Relaxed structures: P42/mnm TaO2(110) on Cmc21 Ag5SbS4(110)

3 cells of TaO2(110) on 1 of Ag5SbS4(110), with [1-10] along [1-10]; the film is strained by +4.1% and +0.2% in the plane and −0.2% along its normal. The learned potential PET-MAD placed the film on the substrate, for up to three pairs of terminations. DFT then relaxed up to 6 Å on each side of the interface, with the rest of the substrate held and the rest of the film rigid, and the same atoms of each slab alone.

The slab of Cmc21 Ag5SbS4(110) alone (40 Ag, 32 S and 8 Sb atoms), relaxed in r2SCAN+rVV10:
80
Lattice="7.2866 0 0 0 8.5809 0 0 0 40.32" pbc="T T F"
S 1.92 7.111 6.606
Ag 4.087 6.183 6.839
S 6.182 5.131 7.139
Ag 6.967 7.244 8.272
Ag 2.856 8.447 8.292
Ag 1.976 5.632 8.672
Sb 5.66 3.694 9.011
S 7.092 0.343 10.118
Ag 2.178 3.043 10.212
S 4.014 5.085 10.229
S 3.413 0.966 10.327
S 0.245 4.56 10.373
Ag 5.295 7.206 10.656
Sb 1.726 8.024 11.375
Ag 5.451 1.287 11.973
Ag 0.45 2.977 12.411
Ag 3.688 4.242 12.626
Ag 6.634 5.687 12.732
S 1.46 0.867 13.353
S 4.864 7.349 13.369
S 5.526 3.059 13.788
S 1.643 5.157 13.804
Ag 3.756 1.396 14.425
Ag 6.702 8.533 14.531
Ag 2.587 7.235 14.856
Ag 5.048 5.687 15.241
Sb 1.331 3.683 15.742
Ag 5.16 2.945 16.483
S 2.955 0.312 16.768
S 6.516 0.867 16.884
S 7.001 5.157 16.855
S 3.275 4.603 16.971
Ag 1.069 7.235 17.256
Sb 4.898 7.973 17.997
Ag 1.182 1.396 18.498
Ag 3.643 2.945 18.883
Ag 6.814 4.242 19.208
Ag 2.473 5.687 19.314
S 4.586 0.867 19.935
S 0.703 7.349 19.951
S 1.366 3.059 20.37
S 4.769 5.157 20.386
Ag 6.882 1.396 21.007
Ag 2.542 8.533 21.113
Ag 5.713 7.235 21.438
Ag 0.887 5.687 21.823
Sb 4.457 3.683 22.324
Ag 1 2.945 23.065
S 6.081 0.312 23.35
S 2.84 5.157 23.437
S 2.355 0.867 23.466
S 6.401 4.603 23.553
Ag 4.195 7.235 23.838
Sb 0.738 7.973 24.579
Ag 4.308 1.396 25.08
Ag 6.769 2.945 25.465
Ag 2.653 4.242 25.79
Ag 5.599 5.687 25.896
S 0.426 0.867 26.517
S 3.829 7.349 26.533
S 4.492 3.059 26.952
S 0.609 5.157 26.968
Ag 2.722 1.396 27.589
Ag 5.611 0.064 27.666
Ag 1.625 7.259 27.931
Ag 3.894 5.531 28.323
Sb 0.306 3.749 28.951
Ag 4.004 2.929 29.767
S 1.784 0.296 29.941
S 5.923 5.277 29.986
S 5.282 0.809 30.08
Ag 7.122 7.374 30.078
S 2.228 4.658 30.189
Sb 3.653 8.002 31.319
Ag 0.033 1.331 31.639
Ag 6.417 4.163 32.024
Ag 2.299 2.956 32.073
S 3.128 0.849 33.185
Ag 5.205 1.913 33.479
S 0.097 2.817 33.685

The strained slab of P42/mnm TaO2(110) alone (48 O and 24 Ta atoms), relaxed in r2SCAN+rVV10:
72
Lattice="7.2866 0 0 0 8.5809 0 0 0 26.88" pbc="T T F"
O 2.422 7.437 6.847
O 2.487 1.756 7.143
O 2.421 4.345 7.075
O 4.92 0.274 7.888
O 0.132 0.284 7.996
Ta 2.446 5.91 8.004
O 0.304 5.978 8.022
Ta 2.047 0.254 8.073
O 4.496 5.934 8.08
Ta 6.014 7.253 8.227
Ta 6.055 1.898 8.373
Ta 6.069 4.5 8.405
O 0.412 3.071 8.525
O 4.429 3.117 8.602
Ta 2.458 3.091 8.691
O 2.398 7.421 9.54
O 2.383 1.356 9.676
O 2.383 4.843 9.657
O 6.065 7.426 10.074
O 6.035 1.728 10.307
O 6.096 4.528 10.337
Ta 2.413 4.411 11.639
Ta 2.45 7.43 11.61
Ta 6.087 0.142 11.674
O 0.909 0.216 11.681
O 3.927 0.217 11.674
Ta 2.416 1.81 11.654
O 0.933 6.027 11.678
O 3.901 6.024 11.655
Ta 6.109 6.108 11.684
O 0.772 3.119 11.764
O 4.07 3.126 11.774
Ta 6.052 3.114 11.826
O 6.064 1.691 13.18
O 6.064 4.551 13.18
O 6.064 7.412 13.18
O 2.426 1.692 13.689
O 2.426 4.552 13.689
O 2.426 7.412 13.689
Ta 2.422 0.261 15.134
Ta 2.422 3.121 15.134
Ta 2.422 5.982 15.134
O 0.352 0.259 15.229
O 4.487 0.258 15.244
Ta 6.065 1.693 15.198
O 0.352 3.119 15.229
O 4.487 3.119 15.244
Ta 6.065 4.553 15.198
O 0.352 5.979 15.229
O 4.487 5.979 15.244
Ta 6.065 7.413 15.198
O 2.403 1.692 16.672
O 2.403 4.552 16.672
O 2.403 7.413 16.672
O 6.084 1.69 17.322
O 6.084 4.55 17.322
O 6.084 7.41 17.322
Ta 2.447 1.682 18.519
Ta 2.447 4.542 18.519
Ta 2.447 7.402 18.519
Ta 6.104 0.26 18.794
Ta 6.104 3.12 18.794
Ta 6.104 5.98 18.794
O 0.962 0.256 18.898
O 3.926 0.255 18.885
O 0.962 3.116 18.898
O 3.926 3.115 18.885
O 0.962 5.976 18.898
O 3.926 5.976 18.885
O 6.076 1.689 20.044
O 6.076 4.55 20.044
O 6.076 7.41 20.044
